Relaxed surfaces of HfScSb (I4/mmm)

Miller indices refer to the conventional cell with roughly a = 4.2 Å, c = 15.5 Å. A slab's termination, or an adsorbate's site, needn't be the most stable one. Unless it was free, the lattice is the bulk crystal's, which may come from another functional.

A (001) slab (4 Hf, 4 Sb and 4 Sc atoms), relaxed in r2SCAN:
12
Lattice="4.1528 0 0 0 4.1528 0 0 0 28.3708" pbc="T T F"
Sc 0 0 7.737
Sb 2.076 2.076 7.982
Hf 2.076 0 10.222
Hf 0 2.076 10.222
Sb 2.076 2.076 12.443
Sc 0 0 12.985
Sc 2.076 2.076 15.386
Sb 0 0 15.927
Hf 2.076 0 18.149
Hf 0 2.076 18.149
Sb 0 0 20.389
Sc 2.076 2.076 20.634

A (001) slab with H added as an adsorbate (1 H, 16 Hf, 16 Sb and 16 Sc atoms), relaxed in r2SCAN with the first 24 atoms held:
49
Lattice="8.3057 0 0 0 8.3057 0 0 0 28.3708" pbc="T T F"
Sc 0 0 6.487
Sc 4.153 0 6.487
Sc 0 4.153 6.487
Sc 4.153 4.153 6.487
Sb 2.076 2.076 6.732
Sb 6.229 2.076 6.732
Sb 2.076 6.229 6.732
Sb 6.229 6.229 6.732
Hf 2.076 0 8.972
Hf 6.229 0 8.972
Hf 0 2.076 8.972
Hf 4.153 2.076 8.972
Hf 2.076 4.153 8.972
Hf 6.229 4.153 8.972
Hf 0 6.229 8.972
Hf 4.153 6.229 8.972
Sb 2.076 2.076 11.193
Sb 6.229 2.076 11.193
Sb 2.076 6.229 11.193
Sb 6.229 6.229 11.193
Sc 0 0 11.735
Sc 4.153 0 11.735
Sc 0 4.153 11.735
Sc 4.153 4.153 11.735
Sc 2.076 2.068 14.133
Sc 6.229 2.095 14.141
Sc 2.076 6.238 14.133
Sc 6.229 6.211 14.141
Sb 4.177 0 14.671
Sb 8.282 0 14.671
Sb 0.005 4.153 14.681
Sb 4.148 4.153 14.681
Hf 2.076 0 16.778
Hf 6.229 0 16.931
Hf 4.167 2.11 16.891
Hf 8.291 2.11 16.891
Hf 2.076 4.153 16.942
Hf 6.229 4.153 16.925
Hf 4.167 6.196 16.891
Hf 8.291 6.196 16.891
Sb 0.151 0 19.02
Sb 4.001 0 19.02
Sb 4.242 4.153 19.207
Sb 8.217 4.153 19.207
Sc 2.076 2.155 19.402
Sc 2.076 6.15 19.402
Sc 6.229 1.757 19.618
Sc 6.229 6.549 19.618
H 6.229 0 20.742

A (001) slab with H added as an adsorbate (1 H, 16 Hf, 16 Sb and 16 Sc atoms), relaxed in r2SCAN with the first 24 atoms held:
49
Lattice="8.3057 0 0 0 8.3057 0 0 0 28.3708" pbc="T T F"
Sc 0 0 6.487
Sc 4.153 0 6.487
Sc 0 4.153 6.487
Sc 4.153 4.153 6.487
Sb 2.076 2.076 6.732
Sb 6.229 2.076 6.732
Sb 2.076 6.229 6.732
Sb 6.229 6.229 6.732
Hf 2.076 0 8.972
Hf 6.229 0 8.972
Hf 0 2.076 8.972
Hf 4.153 2.076 8.972
Hf 2.076 4.153 8.972
Hf 6.229 4.153 8.972
Hf 0 6.229 8.972
Hf 4.153 6.229 8.972
Sb 2.076 2.076 11.193
Sb 6.229 2.076 11.193
Sb 2.076 6.229 11.193
Sb 6.229 6.229 11.193
Sc 0 0 11.735
Sc 4.153 0 11.735
Sc 0 4.153 11.735
Sc 4.153 4.153 11.735
Sc 2.076 2.076 14.146
Sc 6.229 2.076 14.135
Sc 2.076 6.229 14.135
Sc 6.229 6.229 14.139
Sb 0.002 0.002 14.675
Sb 4.15 0.002 14.675
Sb 0.002 4.15 14.675
Sb 4.15 4.15 14.675
Hf 2.076 0.003 16.9
Hf 6.229 0.006 16.881
Hf 0.003 2.076 16.9
Hf 4.15 2.076 16.9
Hf 2.076 4.15 16.9
Hf 6.229 4.147 16.881
Hf 0.006 6.229 16.881
Hf 4.147 6.229 16.881
Sb 4.162 4.162 19.137
Sb 8.297 4.162 19.137
Sb 4.162 8.297 19.137
Sb 8.297 8.297 19.137
Sc 6.229 2.076 19.446
Sc 2.076 6.229 19.446
Sc 6.229 6.229 19.424
Sc 2.076 2.076 19.674
H 2.076 2.076 21.529

A (001) slab (16 Hf, 16 Sb and 16 Sc atoms), relaxed in r2SCAN with the first 24 atoms held:
48
Lattice="8.3057 0 0 0 8.3057 0 0 0 28.3708" pbc="T T F"
Sc 0 0 6.487
Sc 4.153 0 6.487
Sc 0 4.153 6.487
Sc 4.153 4.153 6.487
Sb 2.076 2.076 6.732
Sb 6.229 2.076 6.732
Sb 2.076 6.229 6.732
Sb 6.229 6.229 6.732
Hf 2.076 0 8.972
Hf 6.229 0 8.972
Hf 0 2.076 8.972
Hf 4.153 2.076 8.972
Hf 2.076 4.153 8.972
Hf 6.229 4.153 8.972
Hf 0 6.229 8.972
Hf 4.153 6.229 8.972
Sb 2.076 2.076 11.193
Sb 6.229 2.076 11.193
Sb 2.076 6.229 11.193
Sb 6.229 6.229 11.193
Sc 0 0 11.735
Sc 4.153 0 11.735
Sc 0 4.153 11.735
Sc 4.153 4.153 11.735
Sc 2.076 2.077 14.136
Sc 6.229 2.076 14.136
Sc 2.076 6.229 14.136
Sc 6.229 6.229 14.136
Sb 0.001 0 14.676
Sb 4.152 0 14.676
Sb 0 4.153 14.676
Sb 4.152 4.153 14.676
Hf 2.076 0 16.898
Hf 6.229 0 16.898
Hf 0.001 2.077 16.898
Hf 4.152 2.077 16.898
Hf 2.076 4.153 16.899
Hf 6.229 4.153 16.895
Hf 0.001 6.229 16.898
Hf 4.152 6.229 16.898
Sb 0 0 19.143
Sb 4.153 0 19.143
Sb 4.154 4.153 19.142
Sb 8.304 4.153 19.142
Sc 2.076 2.077 19.39
Sc 6.229 2.076 19.391
Sc 2.076 6.229 19.39
Sc 6.229 6.23 19.391
